Relaxed structures from a DFT study of interstitial Li at the antiphase boundary on (110) in GaSb (F-43m)

They can include metastable forms, forms that only their symmetry keeps from distorting, and reference structures, such as a clean host or a free molecule. Many lattices were held, and may come from another functional. Learned potentials proposed many of the starting structures, and made any amorphous part.

A periodic cell with the fault and a point defect at one site (64 Ga, 1 Li and 64 Sb atoms, charge +1), relaxed in r2SCAN:
129
Lattice="8.673 -6.1327 0 8.673 6.1327 0 0 0 34.7238" pbc="T T T"
Ga 6.505 -3.05 1.072
Ga 10.913 -3.079 1.07
Sb 4.277 -1.53 1.066
Sb 8.734 -1.53 1.066
Sb 13.016 -1.475 1.068
Li 6.505 0.052 1.061
Ga 6.506 3.125 1.071
Ga 10.771 3.054 1.07
Sb 8.667 4.658 1.068
Ga 13.016 0.041 3.25
Ga 8.666 -6.092 3.25
Sb 10.837 -4.558 3.26
Sb 6.504 -4.55 3.256
Ga 4.324 0.033 3.265
Ga 8.685 0.033 3.265
Sb 6.505 1.623 3.31
Sb 10.845 1.575 3.26
Ga 6.504 -2.998 5.416
Ga 10.84 -2.994 5.415
Sb 4.338 -1.47 5.438
Sb 8.669 -1.47 5.437
Sb 12.995 -1.451 5.436
Ga 10.84 3.139 5.415
Sb 8.684 4.682 5.436
Ga 6.503 3.189 5.489
Sb 2.164 1.508 7.517
Sb 6.502 1.494 7.531
Sb 10.839 1.509 7.517
Sb 15.174 1.504 7.517
Ga 4.325 -0.049 7.705
Ga 8.679 -0.049 7.704
Ga 13.004 -0.042 7.711
Ga 8.671 6.091 7.711
Ga 4.332 -1.475 9.673
Ga 8.669 -1.475 9.674
Ga 13.005 -1.474 9.674
Ga 8.669 4.659 9.675
Sb 6.501 -3.023 9.85
Sb 10.838 -3.024 9.853
Sb 6.501 3.11 9.857
Sb 10.836 3.109 9.853
Sb 4.333 -0.059 11.93
Sb 8.669 -0.059 11.93
Sb 13.007 -0.059 11.931
Sb 8.669 6.074 11.931
Ga 2.164 1.465 11.958
Ga 6.501 1.465 11.961
Ga 10.838 1.465 11.958
Ga 15.174 1.467 11.957
Sb 6.502 -3.106 14.101
Sb 10.839 -3.106 14.101
Ga 4.334 -1.576 14.107
Ga 8.671 -1.576 14.107
Ga 13.007 -1.576 14.108
Sb 6.502 3.027 14.104
Sb 10.839 3.026 14.101
Ga 8.671 4.557 14.108
Sb 4.335 -0.042 16.27
Sb 8.672 -0.042 16.27
Sb 13.008 -0.042 16.27
Ga 2.167 1.488 16.266
Ga 6.503 1.487 16.267
Ga 10.84 1.488 16.266
Ga 15.176 1.488 16.266
Sb 8.672 6.091 16.27
Sb 6.504 -3.11 18.429
Sb 10.841 -3.11 18.43
Ga 4.336 -1.58 18.433
Ga 8.673 -1.58 18.433
Ga 13.009 -1.58 18.433
Sb 6.504 3.023 18.43
Sb 10.841 3.023 18.43
Ga 8.672 4.553 18.433
Sb 4.337 -0.042 20.597
Sb 8.673 -0.042 20.597
Sb 13.01 -0.042 20.597
Ga 2.169 1.488 20.594
Ga 6.505 1.488 20.593
Ga 10.841 1.489 20.593
Ga 15.178 1.489 20.593
Sb 8.673 6.091 20.598
Ga 4.337 -1.603 22.744
Ga 8.674 -1.603 22.743
Ga 13.01 -1.603 22.743
Ga 8.674 4.53 22.743
Sb 6.506 -3.127 22.769
Sb 10.842 -3.127 22.769
Sb 6.506 3.005 22.768
Sb 10.842 3.005 22.769
Sb 8.674 -6.092 24.847
Sb 4.338 0.04 24.848
Sb 8.675 0.04 24.848
Sb 13.011 0.041 24.847
Ga 6.506 -4.543 25.026
Ga 10.843 -4.544 25.026
Ga 6.506 1.589 25.024
Ga 10.843 1.589 25.026
Ga 6.507 -3.114 26.992
Ga 10.844 -3.113 26.99
Ga 6.507 3.022 26.986
Ga 10.842 3.02 26.99
Sb 4.338 -1.564 27.181
Sb 8.675 -1.564 27.181
Sb 13.011 -1.562 27.181
Sb 8.675 4.57 27.181
Sb 6.507 1.589 29.243
Ga 8.677 -6.052 29.276
Sb 6.507 -4.532 29.258
Sb 10.844 -4.528 29.258
Ga 4.332 0.072 29.281
Ga 8.682 0.073 29.281
Ga 13.01 0.081 29.276
Sb 10.843 1.605 29.258
Ga 6.507 -3.028 31.432
Ga 10.843 -3.023 31.432
Sb 4.342 -1.494 31.434
Sb 8.671 -1.493 31.433
Sb 12.998 -1.473 31.437
Ga 10.843 3.11 31.432
Ga 6.506 3.163 31.358
Sb 8.687 4.66 31.436
Ga 8.667 -6.091 33.611
Sb 10.839 -4.558 33.605
Sb 6.506 -4.549 33.611
Ga 4.326 0.036 33.593
Ga 8.687 0.036 33.592
Ga 13.018 0.042 33.611
Sb 6.506 1.626 33.553
Sb 10.846 1.575 33.605

A periodic cell with the fault and a point defect at one site (64 Ga, 1 Li and 64 Sb atoms, charge +1), relaxed in r2SCAN:
129
Lattice="8.673 -6.1327 0 8.673 6.1327 0 0 0 34.7238" pbc="T T T"
Ga 6.506 -3.012 1.093
Ga 10.843 -3.013 1.09
Sb 4.339 -1.482 1.084
Sb 8.674 -1.483 1.082
Sb 13.011 -1.483 1.082
Ga 6.507 3.12 1.093
Ga 10.843 3.123 1.098
Sb 8.674 4.651 1.084
Ga 8.677 -6.08 3.253
Sb 6.509 -4.55 3.251
Sb 10.845 -4.549 3.25
Ga 4.34 0.053 3.252
Ga 8.676 0.052 3.252
Ga 13.014 0.053 3.252
Sb 6.508 1.582 3.251
Sb 10.845 1.582 3.254
Ga 6.51 -2.988 5.401
Ga 10.847 -2.988 5.401
Sb 4.342 -1.464 5.423
Sb 8.679 -1.464 5.422
Sb 13.015 -1.464 5.422
Ga 6.51 3.145 5.401
Ga 10.846 3.145 5.404
Sb 8.678 4.669 5.423
Sb 2.176 1.5 7.499
Sb 6.512 1.5 7.499
Sb 10.849 1.5 7.501
Sb 15.185 1.501 7.499
Ga 4.344 -0.049 7.685
Ga 8.68 -0.049 7.685
Ga 13.017 -0.049 7.685
Ga 8.68 6.084 7.685
Ga 4.344 -1.481 9.649
Ga 8.68 -1.481 9.649
Ga 13.017 -1.481 9.649
Ga 8.68 4.652 9.649
Sb 6.511 -3.031 9.833
Sb 10.848 -3.031 9.833
Sb 6.512 3.102 9.833
Sb 10.848 3.103 9.834
Sb 4.341 -0.068 11.911
Sb 8.677 -0.068 11.911
Sb 13.014 -0.068 11.911
Ga 2.172 1.456 11.932
Ga 6.509 1.457 11.932
Ga 10.845 1.456 11.932
Ga 15.182 1.456 11.932
Sb 8.677 6.065 11.911
Sb 6.509 -3.117 14.083
Sb 10.846 -3.117 14.082
Ga 4.341 -1.586 14.082
Ga 8.678 -1.586 14.082
Ga 13.014 -1.587 14.083
Sb 6.509 3.016 14.083
Sb 10.846 3.016 14.082
Ga 8.678 4.546 14.082
Ga 2.17 1.478 16.242
Ga 6.506 1.476 16.242
Ga 10.843 1.477 16.242
Ga 15.18 1.476 16.242
Sb 4.337 -0.053 16.251
Sb 8.675 -0.053 16.251
Sb 13.011 -0.053 16.251
Sb 8.675 6.08 16.251
Sb 6.504 -3.119 18.41
Sb 10.841 -3.12 18.412
Ga 4.337 -1.59 18.41
Ga 8.673 -1.59 18.41
Ga 13.009 -1.59 18.41
Sb 6.504 3.013 18.41
Sb 10.841 3.014 18.411
Ga 8.671 4.543 18.41
Sb 8.667 -0.052 20.583
Sb 13.012 -0.052 20.582
Sb 4.337 -0.049 20.579
Ga 2.166 1.479 20.57
Ga 6.502 1.485 20.572
Ga 10.839 1.467 20.561
Ga 15.176 1.485 20.572
Sb 8.669 6.084 20.578
Ga 4.35 -1.592 22.733
Ga 8.677 -1.619 22.721
Ga 12.998 -1.618 22.72
Sb 10.838 3.031 22.715
Ga 8.652 4.541 22.732
Sb 6.503 -3.136 22.758
Sb 10.838 -3.146 22.756
Sb 6.5 2.997 22.758
Sb 8.66 0.024 24.835
Sb 13.012 0.025 24.835
Sb 8.674 -6.104 24.852
Sb 4.327 0.029 24.851
Ga 6.51 -4.55 25.012
Ga 10.836 -4.541 25.023
Ga 6.49 1.584 25.013
Ga 10.837 1.659 24.953
Ga 6.435 -3.181 27.012
Ga 10.836 -3.144 27.012
Ga 6.562 2.954 27.013
Ga 10.836 3.024 27.016
Li 10.827 0.074 27.054
Sb 4.328 -1.56 27.197
Sb 8.61 -1.607 27.2
Sb 13.059 -1.604 27.2
Sb 8.672 4.572 27.198
Ga 8.678 -6.065 29.315
Sb 6.506 -4.539 29.297
Sb 10.838 -4.527 29.291
Ga 4.323 0.067 29.315
Ga 8.655 0.06 29.333
Ga 13.018 0.062 29.333
Sb 6.496 1.594 29.297
Sb 10.837 1.636 29.344
Ga 6.503 -3.024 31.48
Ga 10.839 -3.029 31.482
Sb 4.346 -1.475 31.471
Sb 8.674 -1.495 31.475
Sb 13.003 -1.494 31.475
Ga 6.502 3.109 31.48
Ga 10.839 3.158 31.546
Sb 8.659 4.657 31.471
Sb 10.841 -4.552 33.647
Sb 6.505 -4.548 33.645
Ga 8.666 0.049 33.645
Ga 13.015 0.049 33.645
Sb 6.504 1.585 33.645
Ga 8.671 -6.079 33.651
Ga 4.338 0.054 33.65
Sb 10.841 1.573 33.658

A periodic cell with the fault and a point defect at one site (64 Ga, 1 Li and 64 Sb atoms, charge +1), relaxed in r2SCAN:
129
Lattice="8.673 -6.1327 0 8.673 6.1327 0 0 0 34.7238" pbc="T T T"
Ga 6.506 -3.013 1.047
Ga 10.842 -3.015 1.043
Sb 8.674 -1.483 1.049
Sb 13.01 -1.483 1.049
Ga 6.505 3.12 1.046
Ga 10.842 3.119 1.05
Sb 4.338 -1.483 1.055
Sb 8.673 4.649 1.055
Ga 8.664 -6.087 3.22
Sb 10.84 -4.563 3.208
Sb 6.504 -4.548 3.22
Ga 4.344 0.046 3.22
Ga 8.67 0.053 3.207
Ga 13.011 0.052 3.207
Sb 6.504 1.585 3.219
Sb 10.84 1.58 3.219
Ga 10.838 -2.944 5.297
Ga 6.504 -3 5.371
Sb 4.333 -1.472 5.402
Sb 8.657 -1.452 5.396
Sb 13.018 -1.453 5.397
Ga 6.5 3.133 5.371
Ga 10.839 3.136 5.363
Sb 8.671 4.66 5.403
Sb 10.835 -4.589 7.428
Sb 6.499 1.494 7.484
Sb 10.835 1.506 7.475
Sb 15.17 1.495 7.485
Ga 4.332 -0.061 7.66
Ga 8.675 -0.055 7.665
Ga 12.996 -0.055 7.665
Ga 8.662 6.072 7.659
Ga 4.391 -1.523 9.646
Ga 8.669 -1.455 9.649
Ga 12.998 -1.455 9.648
Ga 8.598 4.607 9.646
Sb 6.535 -3.053 9.832
Sb 10.834 -3.023 9.835
Li 2.149 -0.019 9.772
Sb 6.458 3.077 9.832
Sb 10.833 3.073 9.839
Sb 4.335 -0.067 11.933
Sb 8.668 -0.067 11.925
Sb 13.002 -0.068 11.925
Sb 8.66 6.065 11.933
Ga 2.162 1.517 12.032
Ga 6.51 1.47 11.96
Ga 10.835 1.46 11.975
Ga 15.158 1.47 11.959
Sb 6.5 -3.113 14.108
Ga 4.328 -1.586 14.121
Ga 8.653 -1.563 14.115
Ga 13.022 -1.563 14.117
Sb 6.502 3.02 14.109
Sb 10.838 3.016 14.115
Ga 8.675 4.546 14.122
Sb 10.837 -3.077 14.154
Sb 4.339 -0.049 16.278
Sb 8.669 -0.046 16.284
Sb 13.011 -0.045 16.284
Ga 2.168 1.473 16.297
Ga 6.504 1.487 16.284
Ga 10.84 1.481 16.288
Ga 15.177 1.487 16.284
Sb 8.669 6.084 16.278
Sb 6.506 -3.115 18.444
Sb 10.841 -3.115 18.447
Ga 4.338 -1.585 18.449
Sb 6.505 3.018 18.444
Sb 10.842 3.018 18.443
Ga 8.673 4.547 18.449
Ga 8.673 -1.585 18.452
Ga 13.011 -1.585 18.452
Sb 4.338 -0.049 20.61
Sb 8.675 -0.048 20.611
Sb 13.01 -0.048 20.611
Ga 2.17 1.481 20.615
Ga 6.507 1.482 20.613
Ga 10.843 1.483 20.613
Ga 15.179 1.481 20.613
Sb 8.674 6.084 20.61
Sb 6.507 -3.135 22.783
Sb 10.844 -3.136 22.784
Ga 4.339 -1.611 22.761
Ga 8.675 -1.612 22.762
Ga 13.011 -1.612 22.762
Sb 6.507 2.997 22.783
Sb 10.844 2.998 22.784
Ga 8.675 4.521 22.761
Sb 8.678 -6.102 24.861
Sb 4.342 0.031 24.861
Sb 8.678 0.031 24.861
Sb 13.015 0.031 24.861
Ga 6.51 -4.553 25.045
Ga 10.847 -4.553 25.046
Ga 6.51 1.58 25.045
Ga 10.847 1.58 25.045
Ga 6.51 -3.122 27.009
Ga 10.846 -3.122 27.01
Ga 6.51 3.011 27.009
Ga 10.846 3.011 27.01
Sb 4.342 -1.572 27.195
Sb 8.678 -1.572 27.194
Sb 13.014 -1.572 27.194
Sb 8.678 4.56 27.195
Ga 8.676 -6.06 29.294
Sb 6.508 -4.535 29.272
Sb 10.845 -4.537 29.271
Ga 4.341 0.073 29.295
Ga 8.677 0.073 29.294
Ga 13.013 0.073 29.294
Sb 6.509 1.597 29.272
Sb 10.845 1.598 29.272
Ga 6.509 -3.018 31.444
Ga 10.845 -3.018 31.442
Sb 4.34 -1.488 31.446
Sb 8.677 -1.488 31.444
Sb 13.013 -1.488 31.444
Ga 6.508 3.114 31.443
Ga 10.845 3.116 31.444
Sb 8.676 4.645 31.446
Ga 8.674 -6.082 33.607
Sb 6.506 -4.552 33.613
Sb 10.843 -4.553 33.61
Ga 4.339 0.051 33.607
Ga 8.676 0.052 33.603
Ga 13.01 0.052 33.603
Sb 6.507 1.581 33.613
Sb 10.843 1.583 33.613

A periodic cell with the fault and a point defect at one site (64 Ga, 1 Li and 64 Sb atoms, charge +1), relaxed in r2SCAN:
129
Lattice="8.673 -6.1327 0 8.673 6.1327 0 0 0 34.7238" pbc="T T T"
Ga 6.504 -3.015 1.065
Ga 10.841 -3.015 1.065
Sb 4.336 -1.484 1.062
Sb 8.672 -1.485 1.061
Sb 13.009 -1.484 1.062
Ga 6.504 3.118 1.065
Ga 10.841 3.119 1.065
Sb 8.672 4.648 1.062
Ga 8.671 -6.085 3.226
Sb 6.503 -4.555 3.231
Sb 10.839 -4.555 3.23
Ga 4.335 0.048 3.227
Ga 8.671 0.048 3.225
Ga 13.008 0.048 3.226
Sb 6.503 1.578 3.229
Sb 10.839 1.578 3.229
Ga 6.502 -2.994 5.376
Ga 10.839 -2.995 5.376
Sb 4.334 -1.47 5.402
Sb 8.671 -1.471 5.4
Sb 13.007 -1.471 5.402
Ga 6.503 3.139 5.375
Ga 10.838 3.139 5.375
Sb 8.671 4.663 5.402
Sb 2.166 1.495 7.483
Sb 6.501 1.495 7.48
Sb 10.837 1.495 7.48
Sb 15.173 1.494 7.483
Ga 4.334 -0.053 7.658
Ga 8.669 -0.054 7.655
Ga 13.005 -0.054 7.658
Ga 8.67 6.079 7.659
Ga 4.332 -1.479 9.625
Ga 8.668 -1.498 9.611
Ga 13.005 -1.48 9.625
Ga 8.669 4.645 9.62
Sb 6.497 -3.037 9.819
Sb 10.841 -3.036 9.819
Sb 6.498 3.1 9.813
Sb 10.839 3.1 9.812
Sb 4.332 -0.069 11.898
Sb 13.004 -0.068 11.897
Sb 8.668 -0.038 11.854
Ga 2.156 1.449 11.912
Ga 15.181 1.448 11.912
Ga 6.487 1.474 11.918
Ga 10.849 1.475 11.918
Sb 8.669 6.056 11.89
Ga 8.669 -1.521 14.012
Sb 6.495 -3.117 14.073
Sb 10.841 -3.116 14.073
Ga 4.322 -1.573 14.074
Ga 13.015 -1.574 14.071
Sb 6.504 3.019 14.08
Sb 10.833 3.02 14.081
Ga 8.668 4.561 14.067
Li 8.645 -3.101 16.264
Sb 4.369 -0.073 16.261
Sb 12.966 -0.076 16.261
Sb 8.669 -0.038 16.264
Ga 2.23 1.448 16.258
Ga 15.105 1.443 16.258
Ga 6.499 1.508 16.258
Ga 10.839 1.507 16.258
Sb 8.669 6.075 16.261
Sb 6.498 -3.118 18.444
Sb 10.844 -3.117 18.443
Ga 4.325 -1.573 18.449
Sb 6.507 3.02 18.434
Sb 10.836 3.02 18.434
Ga 13.017 -1.574 18.451
Ga 8.672 -1.523 18.514
Ga 8.672 4.561 18.454
Sb 4.337 -0.046 20.614
Sb 13.01 -0.046 20.614
Ga 2.161 1.478 20.623
Ga 6.491 1.503 20.616
Ga 10.855 1.503 20.616
Ga 15.186 1.477 20.625
Sb 8.674 6.078 20.621
Sb 8.673 -0.015 20.657
Sb 6.503 -3.134 22.79
Sb 10.847 -3.135 22.79
Ga 4.338 -1.605 22.773
Ga 8.675 -1.617 22.786
Ga 13.012 -1.605 22.774
Sb 6.504 3 22.796
Sb 10.846 3 22.796
Ga 8.675 4.52 22.778
Sb 8.678 -6.103 24.872
Sb 4.341 0.03 24.873
Sb 8.678 0.03 24.876
Sb 13.014 0.03 24.873
Ga 6.51 -4.553 25.058
Ga 10.846 -4.553 25.058
Ga 6.508 1.58 25.061
Ga 10.847 1.58 25.062
Ga 6.51 -3.124 27.026
Ga 10.847 -3.124 27.026
Ga 6.511 3.009 27.028
Ga 10.846 3.009 27.028
Sb 4.342 -1.574 27.206
Sb 8.678 -1.575 27.208
Sb 13.015 -1.575 27.206
Sb 8.678 4.559 27.206
Ga 8.679 -6.062 29.31
Sb 6.51 -4.537 29.285
Sb 10.847 -4.538 29.286
Ga 4.343 0.071 29.309
Ga 8.679 0.071 29.311
Ga 13.015 0.071 29.309
Sb 6.511 1.595 29.286
Sb 10.847 1.595 29.287
Ga 6.509 -3.018 31.461
Ga 10.846 -3.019 31.461
Sb 4.341 -1.488 31.457
Sb 8.677 -1.488 31.458
Sb 13.014 -1.488 31.457
Ga 6.509 3.114 31.462
Ga 10.846 3.115 31.462
Sb 8.677 4.645 31.457
Ga 8.674 -6.081 33.621
Sb 6.506 -4.551 33.626
Sb 10.843 -4.551 33.626
Ga 4.338 0.052 33.621
Ga 8.675 0.052 33.621
Ga 13.011 0.052 33.621
Sb 6.506 1.582 33.626
Sb 10.843 1.582 33.626

A periodic cell with the fault and a point defect at one site (64 Ga, 1 Li and 64 Sb atoms, charge +1), relaxed in r2SCAN:
129
Lattice="8.673 -6.1327 0 8.673 6.1327 0 0 0 34.7238" pbc="T T T"
Ga 6.578 -3.081 1.069
Ga 10.843 -3.012 1.07
Sb 4.399 -1.532 1.066
Sb 8.682 -1.478 1.067
Sb 13.006 -1.478 1.066
Li 2.17 0.053 1.062
Ga 6.436 3.052 1.068
Ga 10.844 3.079 1.069
Sb 8.615 4.6 1.066
Ga 8.681 0.039 3.248
Ga 13.003 0.038 3.248
Ga 8.662 -6.101 3.265
Sb 6.502 -4.561 3.258
Sb 10.842 -4.512 3.31
Ga 4.349 0.031 3.265
Sb 6.509 1.572 3.258
Sb 10.842 1.58 3.254
Ga 6.503 -2.996 5.413
Sb 4.332 -1.473 5.436
Sb 8.658 -1.452 5.434
Sb 13.021 -1.453 5.434
Ga 6.504 3.137 5.413
Ga 10.839 3.133 5.414
Sb 8.675 4.661 5.436
Ga 10.839 -2.944 5.488
Sb 2.165 1.493 7.529
Sb 6.501 1.507 7.515
Sb 10.837 1.502 7.515
Sb 15.173 1.507 7.515
Ga 4.341 -0.051 7.703
Ga 8.666 -0.044 7.709
Ga 13.007 -0.044 7.709
Ga 8.661 6.083 7.703
Ga 4.331 -1.476 9.672
Ga 8.666 -1.475 9.673
Ga 13.004 -1.474 9.673
Ga 8.666 4.657 9.672
Sb 10.835 3.108 9.847
Sb 6.5 -3.025 9.85
Sb 10.835 -3.023 9.855
Sb 6.498 3.109 9.85
Sb 4.331 -0.06 11.928
Sb 8.668 -0.059 11.929
Sb 13.003 -0.059 11.929
Sb 8.667 6.073 11.928
Ga 2.162 1.463 11.958
Ga 6.499 1.464 11.955
Ga 10.835 1.466 11.954
Ga 15.172 1.464 11.955
Sb 6.5 -3.107 14.099
Sb 10.836 -3.107 14.101
Ga 4.332 -1.577 14.106
Ga 8.668 -1.577 14.106
Ga 13.004 -1.577 14.106
Sb 6.5 3.026 14.099
Sb 10.836 3.026 14.099
Ga 8.668 4.555 14.106
Sb 4.333 -0.044 16.268
Sb 8.669 -0.044 16.268
Sb 13.006 -0.044 16.268
Ga 2.165 1.486 16.265
Ga 6.501 1.486 16.264
Ga 10.837 1.486 16.264
Ga 15.174 1.486 16.264
Sb 8.669 6.089 16.268
Sb 6.503 -3.112 18.428
Sb 10.839 -3.111 18.428
Ga 4.335 -1.582 18.431
Ga 8.671 -1.581 18.431
Ga 13.008 -1.581 18.431
Sb 6.503 3.021 18.428
Sb 10.839 3.021 18.428
Ga 8.671 4.551 18.431
Sb 4.336 -0.044 20.596
Sb 8.672 -0.044 20.596
Sb 13.009 -0.043 20.596
Ga 2.168 1.486 20.592
Ga 6.504 1.487 20.592
Ga 10.841 1.487 20.592
Ga 15.177 1.487 20.592
Sb 8.672 6.089 20.596
Ga 4.339 -1.606 22.742
Ga 8.675 -1.605 22.742
Ga 13.011 -1.605 22.742
Ga 8.675 4.527 22.742
Sb 6.507 -3.13 22.769
Sb 10.843 -3.13 22.767
Sb 6.506 3.003 22.769
Sb 10.843 3.003 22.768
Sb 8.676 -6.096 24.847
Sb 4.34 0.037 24.847
Sb 8.677 0.038 24.846
Sb 13.013 0.038 24.847
Ga 6.508 -4.547 25.026
Ga 10.845 -4.547 25.022
Ga 6.508 1.586 25.025
Ga 10.845 1.587 25.026
Ga 6.51 -3.116 26.99
Ga 10.846 -3.114 26.985
Ga 6.508 3.016 26.99
Ga 10.846 3.016 26.992
Sb 4.341 -1.568 27.18
Sb 8.677 -1.566 27.18
Sb 13.014 -1.566 27.18
Sb 8.677 4.565 27.181
Sb 10.846 -4.547 29.243
Ga 8.67 -6.063 29.281
Sb 6.51 -4.531 29.257
Ga 4.348 0.069 29.28
Ga 8.676 0.077 29.275
Ga 13.016 0.077 29.275
Sb 6.509 1.601 29.257
Sb 10.846 1.597 29.257
Ga 6.509 -3.027 31.431
Ga 10.845 -2.972 31.357
Sb 4.337 -1.497 31.433
Sb 8.663 -1.477 31.436
Sb 13.027 -1.477 31.435
Ga 6.509 3.106 31.431
Ga 10.846 3.101 31.431
Sb 8.681 4.635 31.433
Ga 8.664 -6.101 33.592
Sb 6.505 -4.562 33.605
Sb 10.844 -4.51 33.552
Ga 4.352 0.033 33.592
Ga 8.683 0.039 33.61
Ga 13.006 0.039 33.609
Sb 6.512 1.571 33.605
Sb 10.845 1.58 33.61

A periodic cell with the fault and a point defect at one site (64 Ga, 1 Li and 64 Sb atoms, charge +1), relaxed in r2SCAN:
129
Lattice="8.673 -6.1327 0 8.673 6.1327 0 0 0 34.7238" pbc="T T T"
Ga 6.505 -3.016 1.08
Ga 10.841 -3.016 1.079
Sb 4.337 -1.486 1.075
Sb 8.673 -1.486 1.075
Sb 13.01 -1.486 1.075
Ga 6.505 3.117 1.08
Ga 10.841 3.117 1.08
Sb 8.673 4.647 1.075
Ga 8.674 -6.084 3.241
Sb 6.506 -4.554 3.242
Sb 10.842 -4.554 3.241
Ga 4.338 0.048 3.241
Ga 8.674 0.048 3.241
Ga 13.011 0.048 3.241
Sb 6.506 1.579 3.242
Sb 10.842 1.579 3.242
Ga 6.506 -2.992 5.39
Ga 10.842 -2.992 5.389
Sb 4.338 -1.468 5.414
Sb 8.674 -1.468 5.414
Sb 13.011 -1.468 5.414
Ga 6.506 3.141 5.39
Ga 10.843 3.141 5.39
Sb 8.674 4.664 5.415
Sb 2.17 1.497 7.49
Sb 6.506 1.497 7.491
Sb 10.843 1.497 7.491
Sb 15.179 1.497 7.491
Ga 4.338 -0.052 7.674
Ga 8.675 -0.052 7.673
Ga 13.011 -0.052 7.673
Ga 8.674 6.081 7.675
Ga 4.339 -1.483 9.639
Ga 8.675 -1.483 9.637
Ga 13.012 -1.483 9.637
Ga 8.675 4.649 9.639
Sb 6.507 -3.033 9.825
Sb 10.843 -3.033 9.824
Sb 6.507 3.1 9.826
Sb 10.843 3.1 9.825
Sb 4.337 -0.068 11.905
Sb 8.675 -0.068 11.902
Sb 13.01 -0.068 11.902
Ga 2.169 1.456 11.921
Ga 6.506 1.456 11.923
Ga 10.842 1.458 11.923
Ga 15.178 1.456 11.923
Sb 8.673 6.065 11.905
Sb 6.506 -3.114 14.075
Sb 10.842 -3.114 14.072
Ga 4.338 -1.583 14.076
Ga 8.673 -1.583 14.072
Ga 13.011 -1.583 14.072
Sb 6.505 3.019 14.075
Sb 10.842 3.02 14.076
Ga 8.673 4.55 14.076
Sb 8.67 -0.046 16.242
Sb 13.012 -0.047 16.242
Ga 2.168 1.472 16.223
Ga 6.505 1.488 16.238
Ga 10.841 1.479 16.232
Ga 15.177 1.488 16.238
Sb 4.34 -0.05 16.25
Sb 8.669 6.083 16.251
Sb 6.504 -3.113 18.413
Sb 10.84 -3.085 18.368
Ga 4.328 -1.591 18.406
Ga 8.66 -1.564 18.411
Ga 13.02 -1.565 18.411
Sb 6.503 3.02 18.413
Sb 10.84 3.01 18.407
Ga 8.68 4.542 18.406
Ga 10.839 -4.588 20.516
Sb 4.337 -0.048 20.586
Sb 8.676 -0.045 20.593
Sb 13.002 -0.044 20.592
Ga 6.511 1.49 20.574
Ga 10.839 1.501 20.579
Ga 15.167 1.492 20.575
Sb 8.667 6.084 20.585
Ga 8.662 -1.588 22.75
Ga 13.014 -1.587 22.749
Sb 6.533 -3.163 22.775
Sb 10.838 -3.117 22.768
Ga 4.399 -1.637 22.757
Li 2.152 -0.015 22.822
Sb 6.468 2.968 22.774
Sb 10.838 2.999 22.781
Ga 8.601 4.493 22.756
Sb 8.647 -6.105 24.886
Sb 4.356 0.029 24.885
Sb 8.676 0.029 24.865
Sb 13.001 0.029 24.865
Ga 6.48 -4.533 25.066
Ga 10.838 -4.507 25.097
Ga 6.525 1.601 25.066
Ga 10.839 1.591 25.061
Ga 6.503 -3.12 27.042
Ga 6.502 3.013 27.042
Ga 10.84 2.998 27.039
Ga 10.839 -3.094 27.07
Sb 4.327 -1.577 27.222
Sb 8.664 -1.56 27.211
Sb 13.014 -1.56 27.211
Sb 8.679 4.555 27.223
Ga 8.669 -6.061 29.328
Sb 6.501 -4.536 29.296
Sb 10.839 -4.539 29.3
Ga 4.337 0.072 29.327
Ga 8.671 0.071 29.329
Ga 13.007 0.07 29.329
Sb 6.504 1.597 29.296
Sb 10.839 1.594 29.299
Ga 6.504 -3.021 31.476
Ga 10.841 -3.018 31.477
Sb 4.336 -1.49 31.469
Sb 8.671 -1.49 31.471
Sb 13.01 -1.49 31.471
Ga 6.504 3.112 31.476
Ga 10.841 3.113 31.477
Sb 8.672 4.643 31.47
Ga 8.673 -6.083 33.639
Sb 6.505 -4.553 33.637
Sb 10.842 -4.553 33.636
Ga 13.01 0.05 33.639
Ga 4.337 0.05 33.638
Ga 8.674 0.05 33.639
Sb 6.505 1.58 33.637
Sb 10.842 1.58 33.637
